Relaxed point defects in WMgFe2Sr6O14 (C2)

Each is one defect in a periodic cell, named by the atoms that it adds and removes. Nearby atoms may have rearranged, and its site needn't be the most stable one. Unless it was free, the lattice is the bulk crystal's, which may come from another functional.

One O vacancy (Fe24Mg12O167Sr72W12, net moment 98 μB), relaxed in r2SCAN+U:
287
Lattice="11.0174 0 -0.0001 22.0346 0 11.0173 2.7543 -30.6104 0" pbc="T T T"
O 2.821 -28.687 0.035
Sr 11.014 -28.623 0.007
Mg 2.758 -26.599 0.006
Mg 8.256 -26.6 0.004
O 2.75 -24.507 0.002
O 5.508 -18.203 0
O 11.017 -18.203 0
Sr 2.754 -18.003 -0.001
Sr 8.264 -18.003 -0.001
Fe 5.509 -16.268 0
Fe 11.017 -16.268 0
Sr 2.754 -14.51 -0.001
Sr 8.263 -14.509 -0.001
O 5.509 -14.339 0
O 11.018 -14.339 0
Sr 5.501 -8.366 0.008
Sr 11.024 -8.369 0.008
O 8.262 -8.169 0.001
Sr 2.75 -5.689 0.01
Sr 8.262 -5.683 0.012
Fe 5.498 -4.005 0.005
Fe 11.019 -4.006 0.009
W 5.498 -0.008 0.006
W 11.022 -0.005 0.01
O 8.223 -28.691 0.067
O 5.436 -5.921 0.078
O 11.087 -5.928 0.079
O 9.78 -30.606 1.144
O 6.609 -26.565 1.196
O 12.131 -26.596 1.201
O 9.76 -22.588 1.163
O 15.266 -22.579 1.164
O 12.567 -0.107 1.165
O 6.833 -16.267 1.312
O 12.341 -16.267 1.312
O 4.074 -10.117 1.317
O 9.578 -10.111 1.32
O 9.576 -16.267 1.43
O 15.084 -16.266 1.43
O 6.832 -10.114 1.435
O 12.335 -10.118 1.435
O 6.887 -3.927 1.401
O 9.646 -3.935 1.357
O 4.063 -3.753 1.418
O 12.638 -30.567 1.536
O 7.098 -22.584 1.494
O 12.605 -22.581 1.498
O 12.443 -3.743 1.456
O 9.464 -26.579 1.641
O 4.342 -0.113 1.55
O 14.968 -26.568 1.654
Sr 8.274 -28.597 2.748
Mg 16.526 -30.449 2.754
Sr 13.76 -28.597 2.761
O 11.018 -28.51 2.755
O 16.529 -28.49 2.756
W 11.017 -26.58 2.754
W 16.526 -26.537 2.754
O 11.016 -24.658 2.753
Sr 8.276 -24.57 2.751
Sr 13.759 -24.57 2.757
O 16.523 -24.633 2.753
Mg 11.017 -22.478 2.754
Mg 16.526 -22.471 2.754
Sr 8.262 -20.66 2.754
Sr 13.769 -20.661 2.755
O 11.02 -20.434 2.756
O 16.53 -20.432 2.757
O 8.264 -18.203 2.754
O 13.772 -18.203 2.754
Sr 11.017 -18.034 2.754
Sr 16.526 -18.033 2.754
Fe 8.263 -16.268 2.754
Fe 13.772 -16.268 2.754
Sr 11.017 -14.52 2.754
Sr 16.527 -14.52 2.754
O 8.263 -14.34 2.754
O 13.771 -14.34 2.754
O 11.013 -12.044 2.754
O 16.53 -12.044 2.754
Sr 8.263 -11.865 2.754
Sr 13.772 -11.867 2.754
Fe 11.014 -10.113 2.755
Fe 16.53 -10.113 2.754
Sr 8.263 -8.357 2.754
Sr 13.772 -8.382 2.754
O 11.008 -8.186 2.755
O 16.536 -8.186 2.754
O 8.263 -5.851 2.755
O 13.772 -5.948 2.755
Sr 11.024 -5.691 2.752
Sr 16.519 -5.691 2.757
Fe 13.772 -4.035 2.754
Fe 8.263 -3.944 2.754
O 8.262 -2.087 2.754
Sr 10.878 -2.049 2.755
Sr 16.665 -2.05 2.754
Mg 8.263 0.002 2.754
O 12.571 -26.577 3.868
O 18.084 -26.562 3.855
O 20.414 -30.567 3.973
O 14.936 -22.581 4.014
O 20.446 -22.579 4.01
O 12.183 -0.111 3.958
O 12.459 -16.267 4.078
O 17.968 -16.267 4.078
O 9.694 -10.114 4.073
O 15.209 -10.118 4.074
O 9.639 -3.926 4.108
O 12.463 -3.754 4.09
O 15.1 -3.742 4.053
O 15.202 -16.266 4.196
O 20.711 -16.266 4.196
O 12.452 -10.118 4.192
O 17.966 -10.112 4.189
O 17.898 -3.935 4.151
O 15.425 -26.567 4.312
O 20.921 -26.597 4.307
O 12.275 -22.592 4.345
O 17.786 -22.586 4.343
O 14.977 -0.112 4.343
O 9.499 0.002 4.365
O 13.809 -28.691 5.442
O 16.455 -5.928 5.428
O 22.106 -5.92 5.431
O 19.209 -28.687 5.471
Sr 16.532 -28.598 5.522
Sr 22.038 -28.623 5.502
Mg 13.778 -26.6 5.505
Mg 19.276 -26.599 5.503
Sr 16.529 -24.571 5.521
Sr 22.038 -24.595 5.515
O 13.775 -24.507 5.517
O 19.291 -24.507 5.51
W 13.771 -22.589 5.512
W 19.284 -22.588 5.51
Sr 16.528 -20.661 5.507
Sr 22.036 -20.662 5.507
O 13.764 -20.598 5.51
O 19.28 -20.598 5.512
O 16.525 -18.203 5.509
O 22.034 -18.203 5.509
Sr 13.771 -18.003 5.509
Sr 19.281 -18.003 5.509
Fe 16.526 -16.268 5.509
Fe 22.035 -16.268 5.509
Sr 13.772 -14.51 5.509
Sr 19.28 -14.509 5.509
O 16.527 -14.339 5.509
O 22.035 -14.339 5.509
O 13.772 -12.04 5.514
O 19.281 -12.037 5.514
Sr 16.529 -11.864 5.512
Sr 22.032 -11.864 5.512
Fe 13.772 -10.112 5.513
Fe 19.281 -10.105 5.51
Sr 16.52 -8.369 5.5
Sr 22.043 -8.366 5.501
O 13.771 -8.184 5.518
O 19.281 -8.169 5.507
Sr 13.776 -5.689 5.499
Sr 19.282 -5.683 5.497
Fe 16.525 -4.006 5.5
Fe 22.046 -4.005 5.503
Sr 19.283 -2.076 5.534
O 16.581 -1.918 5.526
W 11.027 -0.008 5.503
W 16.521 -0.005 5.499
Sr 13.779 -2.053 5.646
O 22.017 -1.927 5.553
O 20.802 -30.568 6.637
O 26.324 -30.575 6.641
O 17.639 -26.576 6.709
O 23.155 -26.609 6.712
O 20.782 -22.584 6.673
O 26.288 -22.578 6.674
O 17.85 -16.267 6.821
O 23.358 -16.267 6.821
O 15.091 -10.113 6.832
O 20.599 -10.104 6.83
O 20.593 -16.266 6.939
O 26.102 -16.266 6.939
O 17.848 -10.105 6.946
O 23.355 -10.111 6.948
O 17.902 -3.959 6.897
O 20.656 -3.958 6.873
O 15.165 -3.927 6.851
O 23.419 -3.936 6.904
O 23.662 -30.578 7.03
O 18.116 -22.59 7.005
O 23.624 -22.589 7.01
O 15.381 0.002 7.027
O 20.483 -26.612 7.143
O 25.99 -26.6 7.15
Sr 19.274 -28.625 8.26
Sr 24.794 -28.624 8.267
O 22.037 -28.526 8.264
O 27.545 -28.511 8.263
W 22.034 -26.605 8.263
W 27.543 -26.581 8.263
O 22.031 -24.677 8.262
O 27.541 -24.658 8.262
Sr 19.286 -24.595 8.26
Sr 24.783 -24.595 8.266
Mg 22.035 -22.481 8.263
Mg 27.543 -22.477 8.263
Sr 19.279 -20.662 8.262
Sr 24.787 -20.662 8.264
O 22.038 -20.435 8.265
O 27.546 -20.434 8.265
O 19.281 -18.203 8.263
O 24.79 -18.202 8.263
Sr 22.035 -18.035 8.263
Sr 27.543 -18.034 8.263
Fe 19.28 -16.268 8.263
Fe 24.789 -16.268 8.263
Sr 22.034 -14.52 8.263
Sr 27.544 -14.52 8.263
O 19.28 -14.34 8.263
O 24.789 -14.34 8.263
O 22.03 -12.04 8.263
O 27.548 -12.04 8.263
Sr 19.28 -11.862 8.263
Sr 24.789 -11.864 8.263
Fe 22.034 -10.105 8.263
Fe 27.544 -10.105 8.262
Sr 19.28 -8.352 8.263
Sr 24.789 -8.356 8.263
O 22.036 -8.168 8.264
O 27.542 -8.168 8.263
O 19.281 -5.854 8.263
O 24.789 -5.847 8.263
Sr 22.043 -5.681 8.268
Sr 27.534 -5.681 8.259
Fe 19.28 -3.955 8.262
Fe 24.788 -3.947 8.263
O 19.278 -2.105 8.262
Sr 22.009 -2.079 8.269
O 24.788 -2.093 8.263
Sr 27.568 -2.08 8.257
Mg 19.28 -0.013 8.263
Mg 24.789 -0.001 8.263
O 23.586 -26.605 9.384
O 29.096 -26.596 9.376
O 31.424 -30.576 9.496
O 25.952 -22.589 9.52
O 31.462 -22.586 9.515
O 23.179 0.002 9.499
O 23.476 -16.267 9.587
O 28.985 -16.267 9.587
O 20.713 -10.105 9.58
O 26.223 -10.111 9.578
O 20.658 -3.956 9.63
O 26.158 -3.934 9.622
O 26.219 -16.267 9.705
O 31.728 -16.267 9.705
O 23.47 -10.114 9.694
O 28.98 -10.105 9.696
O 28.921 -3.959 9.653
O 23.396 -3.927 9.675
O 26.43 -26.578 9.817
O 31.931 -26.61 9.814
O 23.267 -30.573 9.89
O 28.762 -30.576 9.885
O 23.287 -22.591 9.852
O 28.799 -22.582 9.851
Sr 24.781 -2.053 10.88
Sr 27.537 -28.598 11.005
Sr 27.54 -24.57 11.005
Sr 33.049 -24.595 11.011
O 30.299 -24.507 11.009
W 24.785 -22.588 11.016
W 30.299 -22.589 11.013
Sr 27.543 -20.661 11.014
Sr 33.052 -20.662 11.015
O 24.784 -20.598 11.011
O 30.301 -20.598 11.015
O 24.789 -12.04 11.013
O 30.298 -12.037 11.012
Sr 27.545 -11.864 11.014
Sr 33.049 -11.864 11.015
Fe 24.789 -10.112 11.014
Fe 30.297 -10.105 11.016
O 24.789 -8.184 11.007
Sr 30.294 -2.077 10.992
O 27.563 -1.927 10.973
O 33 -1.918 11.003
